Relaxed structures from a DFT study of atomic Si adsorbed on Mo(110) precovered with 10.7 F per nm²

They can include metastable forms and reference structures, such as a clean host or a free molecule. Learned potentials proposed many of the starting structures, and made any amorphous part.

A slab (F12Mo64Si), relaxed in rev-vdW-DF2 with the first 32 atoms held:
77
Lattice="10.9074 0 0 -3.6358 10.2836 0 0 0 22.5" pbc="T T F"
Mo 0 0 6
Mo 2.727 0 6
Mo 5.454 0 6
Mo 8.181 0 6
Mo -0.909 2.571 6
Mo 1.818 2.571 6
Mo 4.545 2.571 6
Mo 7.272 2.571 6
Mo -1.818 5.142 6
Mo 0.909 5.142 6
Mo 3.636 5.142 6
Mo 6.363 5.142 6
Mo -2.727 7.713 6
Mo 0 7.713 6
Mo 2.727 7.713 6
Mo 5.454 7.713 6
Mo 0.909 1.285 8.226
Mo 3.636 1.285 8.226
Mo 6.363 1.285 8.226
Mo 9.089 1.285 8.226
Mo 0 3.856 8.226
Mo 2.727 3.856 8.226
Mo 5.454 3.856 8.226
Mo 8.181 3.856 8.226
Mo -0.909 6.427 8.226
Mo 1.818 6.427 8.226
Mo 4.545 6.427 8.226
Mo 7.272 6.427 8.226
Mo -1.818 8.998 8.226
Mo 0.909 8.998 8.226
Mo 3.636 8.998 8.226
Mo 6.363 8.998 8.226
Mo 2.696 0.002 10.404
Mo 1.798 2.565 10.445
Mo 4.544 2.566 10.417
Mo 7.288 2.557 10.423
Mo 0.907 5.13 10.447
Mo 6.37 5.137 10.394
Mo -0.011 7.717 10.437
Mo 5.44 7.696 10.446
Mo 4.535 10.275 10.446
Mo -1.793 5.135 10.544
Mo 3.63 5.144 10.466
Mo -2.708 7.702 10.542
Mo 2.752 7.689 10.501
Mo -3.629 10.273 10.548
Mo 1.852 10.264 10.464
Mo -0.897 2.557 10.551
Mo 3.643 1.31 12.53
Mo 5.562 3.846 12.53
Mo 0.838 9.05 12.504
Mo 6.336 1.245 12.649
Mo 9.024 1.312 12.636
Mo 2.814 3.898 12.636
Mo 1.774 6.459 12.6
Mo 6.286 9.044 12.628
Mo 8.1 3.837 12.677
Mo 4.697 6.365 12.696
Mo 7.168 6.423 12.651
Mo 1.078 1.331 12.769
Mo 0.192 3.877 12.758
Mo -0.723 6.411 12.78
Mo 3.741 9.007 12.754
Mo -1.613 9.051 12.791
F 1.976 8.126 14.01
F 8.25 5.417 14.115
F 2.924 5.544 14.091
F 7.347 7.974 14.071
F 9.931 0.204 14.154
F 8.832 2.695 14.23
F 7.025 0.111 14.3
F 0.59 2.562 14.346
F -1.027 7.733 14.343
F 4.527 7.728 14.291
F 1.595 0.031 14.357
Si 4.596 2.596 14.381
F -0.125 5.136 14.366

A slab (F12Mo64Si), relaxed in rev-vdW-DF2 with the first 32 atoms held:
77
Lattice="10.9074 0 0 -3.6358 10.2836 0 0 0 22.5" pbc="T T F"
Mo 0 0 6
Mo 2.727 0 6
Mo 5.454 0 6
Mo 8.181 0 6
Mo -0.909 2.571 6
Mo 1.818 2.571 6
Mo 4.545 2.571 6
Mo 7.272 2.571 6
Mo -1.818 5.142 6
Mo 0.909 5.142 6
Mo 3.636 5.142 6
Mo 6.363 5.142 6
Mo -2.727 7.713 6
Mo 0 7.713 6
Mo 2.727 7.713 6
Mo 5.454 7.713 6
Mo 0.909 1.285 8.226
Mo 3.636 1.285 8.226
Mo 6.363 1.285 8.226
Mo 9.089 1.285 8.226
Mo 0 3.856 8.226
Mo 2.727 3.856 8.226
Mo 5.454 3.856 8.226
Mo 8.181 3.856 8.226
Mo -0.909 6.427 8.226
Mo 1.818 6.427 8.226
Mo 4.545 6.427 8.226
Mo 7.272 6.427 8.226
Mo -1.818 8.998 8.226
Mo 0.909 8.998 8.226
Mo 3.636 8.998 8.226
Mo 6.363 8.998 8.226
Mo 0.011 0.006 10.448
Mo 2.725 0.021 10.445
Mo 5.442 0.029 10.404
Mo 8.174 0.009 10.437
Mo -1.811 5.136 10.395
Mo 0.928 5.131 10.423
Mo 3.641 5.153 10.446
Mo 6.373 5.16 10.446
Mo 0.004 7.715 10.417
Mo -0.894 2.55 10.544
Mo 4.558 2.568 10.549
Mo 7.288 2.557 10.543
Mo 2.756 7.688 10.464
Mo 5.484 7.697 10.501
Mo 8.176 7.717 10.465
Mo 1.836 2.565 10.55
Mo -0.862 6.329 12.53
Mo 0.888 8.983 12.53
Mo 3.563 9.048 12.503
Mo 2.679 3.908 12.637
Mo 5.387 3.916 12.63
Mo 1.847 6.465 12.649
Mo -1.828 8.901 12.635
Mo 6.317 9.027 12.598
Mo -0.007 3.937 12.678
Mo 8.15 3.955 12.651
Mo 7.38 6.306 12.696
Mo 0.954 1.099 12.756
Mo 3.65 1.11 12.769
Mo 6.38 1.075 12.79
Mo 9.166 1.117 12.779
Mo 4.574 6.328 12.752
F 4.812 8.284 14.011
F 6.75 3.276 14.075
F 9.459 3.264 14.113
F 7.565 8.247 14.09
F 4.027 3.432 14.156
F 1.311 3.625 14.232
F 7.818 0.963 14.343
F 2.326 1.156 14.345
F 6.039 6.008 14.291
F 3.147 6.192 14.298
F -0.339 0.967 14.365
F 5.048 1.065 14.357
Si -0.007 7.655 14.381

A slab (F12Mo64Si), relaxed in rev-vdW-DF2 with the first 32 atoms held:
77
Lattice="10.9074 0 0 -3.6358 10.2836 0 0 0 22.5" pbc="T T F"
Mo 0 0 6
Mo 2.727 0 6
Mo 5.454 0 6
Mo 8.181 0 6
Mo -0.909 2.571 6
Mo 1.818 2.571 6
Mo 4.545 2.571 6
Mo 7.272 2.571 6
Mo -1.818 5.142 6
Mo 0.909 5.142 6
Mo 3.636 5.142 6
Mo 6.363 5.142 6
Mo -2.727 7.713 6
Mo 0 7.713 6
Mo 2.727 7.713 6
Mo 5.454 7.713 6
Mo 0.909 1.285 8.226
Mo 3.636 1.285 8.226
Mo 6.363 1.285 8.226
Mo 9.089 1.285 8.226
Mo 0 3.856 8.226
Mo 2.727 3.856 8.226
Mo 5.454 3.856 8.226
Mo 8.181 3.856 8.226
Mo -0.909 6.427 8.226
Mo 1.818 6.427 8.226
Mo 4.545 6.427 8.226
Mo 7.272 6.427 8.226
Mo -1.818 8.998 8.226
Mo 0.909 8.998 8.226
Mo 3.636 8.998 8.226
Mo 6.363 8.998 8.226
Mo 5.469 0.019 10.418
Mo 0.943 5.113 10.431
Mo 3.652 5.126 10.425
Mo 9.076 5.126 10.428
Mo 0.002 7.71 10.441
Mo 2.75 7.703 10.415
Mo 8.181 -0.001 10.478
Mo -0.908 2.569 10.482
Mo 1.833 2.554 10.487
Mo 4.542 2.574 10.48
Mo 7.269 2.571 10.501
Mo 6.37 5.144 10.506
Mo -2.725 7.714 10.479
Mo 5.483 7.693 10.486
Mo -3.615 10.267 10.497
Mo -0.915 10.281 10.475
Mo -0.816 6.341 12.542
Mo 1.012 8.952 12.515
Mo 0.954 1.208 12.64
Mo 3.674 1.185 12.642
Mo 0.029 3.828 12.616
Mo 1.916 6.362 12.616
Mo 4.499 6.501 12.619
Mo 3.67 9.008 12.614
Mo 6.285 1.196 12.699
Mo 9.131 1.22 12.652
Mo 5.372 3.809 12.665
Mo 2.746 3.909 12.699
Mo 8.3 3.943 12.674
Mo 7.445 6.461 12.724
Mo 6.441 8.995 12.676
Mo -1.66 8.826 12.791
F 6.771 2.984 14.004
F 5.771 5.593 14
F 2.18 0.367 14.124
F 7.613 0.397 14.129
F 10.364 0.386 14.143
F 9.477 2.924 14.098
F 1.296 3.064 14.123
F 4.79 8.069 14.138
F 7.594 8.119 14.219
F 4.929 1.058 14.317
F 4.017 3.665 14.316
F 8.261 5.331 14.295
Si 0.256 7.568 14.382

A slab (F12Mo64Si), relaxed in rev-vdW-DF2 with the first 32 atoms held:
77
Lattice="10.9074 0 0 -3.6358 10.2836 0 0 0 22.5" pbc="T T F"
Mo 0 0 6
Mo 2.727 0 6
Mo 5.454 0 6
Mo 8.181 0 6
Mo -0.909 2.571 6
Mo 1.818 2.571 6
Mo 4.545 2.571 6
Mo 7.272 2.571 6
Mo -1.818 5.142 6
Mo 0.909 5.142 6
Mo 3.636 5.142 6
Mo 6.363 5.142 6
Mo -2.727 7.713 6
Mo 0 7.713 6
Mo 2.727 7.713 6
Mo 5.454 7.713 6
Mo 0.909 1.285 8.226
Mo 3.636 1.285 8.226
Mo 6.363 1.285 8.226
Mo 9.089 1.285 8.226
Mo 0 3.856 8.226
Mo 2.727 3.856 8.226
Mo 5.454 3.856 8.226
Mo 8.181 3.856 8.226
Mo -0.909 6.427 8.226
Mo 1.818 6.427 8.226
Mo 4.545 6.427 8.226
Mo 7.272 6.427 8.226
Mo -1.818 8.998 8.226
Mo 0.909 8.998 8.226
Mo 3.636 8.998 8.226
Mo 6.363 8.998 8.226
Mo 8.213 0.002 10.448
Mo 0.9 5.129 10.428
Mo 2.732 7.707 10.433
Mo 1.844 10.275 10.447
Mo 0.001 0.006 10.453
Mo -0.905 2.566 10.489
Mo 1.823 2.566 10.488
Mo 4.553 2.554 10.453
Mo 7.28 2.562 10.473
Mo 3.662 5.123 10.451
Mo 6.374 5.133 10.489
Mo 9.087 5.14 10.477
Mo -2.718 7.7 10.467
Mo 0.007 7.699 10.472
Mo 5.474 7.697 10.459
Mo -0.888 10.275 10.5
Mo 9.155 1.192 12.65
Mo 6.331 1.272 12.64
Mo 2.756 3.797 12.605
Mo 8.214 3.788 12.64
Mo 0.086 3.933 12.642
Mo 1.899 6.308 12.612
Mo 4.454 6.449 12.632
Mo -1.742 9.022 12.585
Mo 3.733 8.99 12.613
Mo 0.929 1.218 12.657
Mo 3.838 1.163 12.676
Mo 5.461 3.775 12.658
Mo -0.845 6.453 12.676
Mo 7.34 6.519 12.682
Mo 1.054 8.904 12.682
Mo 6.45 8.95 12.666
F 5.676 5.484 14.043
F 2.274 0.434 14.096
F 7.587 0.466 14.12
F 1.275 2.937 14.069
F 9.497 2.926 14.062
F 6.752 3.013 14.141
F 8.464 5.453 14.11
F -0.634 8.123 14.137
F 10.339 0.327 14.169
F 3.956 3.041 14.163
F 0.272 5.506 14.186
F 7.009 7.808 14.329
Si 2.813 7.66 14.461

A slab (F12Mo64), relaxed in rev-vdW-DF2 with the first 32 atoms held:
76
Lattice="10.9074 0 0 -3.6358 10.2836 0 0 0 22.5" pbc="T T F"
Mo 0 0 6
Mo 2.727 0 6
Mo 5.454 0 6
Mo 8.181 0 6
Mo -0.909 2.571 6
Mo 1.818 2.571 6
Mo 4.545 2.571 6
Mo 7.272 2.571 6
Mo -1.818 5.142 6
Mo 0.909 5.142 6
Mo 3.636 5.142 6
Mo 6.363 5.142 6
Mo -2.727 7.713 6
Mo 0 7.713 6
Mo 2.727 7.713 6
Mo 5.454 7.713 6
Mo 0.909 1.285 8.226
Mo 3.636 1.285 8.226
Mo 6.363 1.285 8.226
Mo 9.089 1.285 8.226
Mo 0 3.856 8.226
Mo 2.727 3.856 8.226
Mo 5.454 3.856 8.226
Mo 8.181 3.856 8.226
Mo -0.909 6.427 8.226
Mo 1.818 6.427 8.226
Mo 4.545 6.427 8.226
Mo 7.272 6.427 8.226
Mo -1.818 8.998 8.226
Mo 0.909 8.998 8.226
Mo 3.636 8.998 8.226
Mo 6.363 8.998 8.226
Mo 0 0.016 10.433
Mo 2.722 0.015 10.44
Mo 5.432 0.013 10.413
Mo 8.165 0.006 10.425
Mo -1.8 5.149 10.414
Mo 0.927 5.147 10.421
Mo 3.649 5.145 10.438
Mo 6.385 5.156 10.445
Mo 0.009 7.714 10.422
Mo 4.564 2.557 10.541
Mo 7.295 2.553 10.54
Mo -2.73 7.727 10.463
Mo 2.755 7.681 10.457
Mo 5.48 7.693 10.505
Mo -0.901 2.56 10.562
Mo 1.831 2.567 10.562
Mo -0.809 6.387 12.53
Mo 0.853 8.948 12.518
Mo 3.543 9.038 12.505
Mo 2.695 3.897 12.604
Mo 5.417 3.901 12.613
Mo 1.85 6.469 12.603
Mo -1.829 8.935 12.569
Mo 6.303 9.048 12.6
Mo 0.938 1.12 12.747
Mo 0.001 4.004 12.712
Mo 8.167 3.988 12.692
Mo 4.591 6.305 12.745
Mo 7.405 6.306 12.71
Mo 6.385 1.043 12.797
Mo 3.636 1.092 12.806
Mo 9.151 1.1 12.763
F 4.801 8.278 14.008
F 4.027 3.22 14.068
F 6.749 3.336 14.108
F 7.614 8.252 14.063
F 9.491 3.521 14.209
F 1.349 3.639 14.226
F 7.829 1.038 14.345
F -0.362 1.164 14.345
F 6.059 6.048 14.293
F 3.101 6.167 14.268
F 5.05 0.904 14.373
F 2.291 1.117 14.365
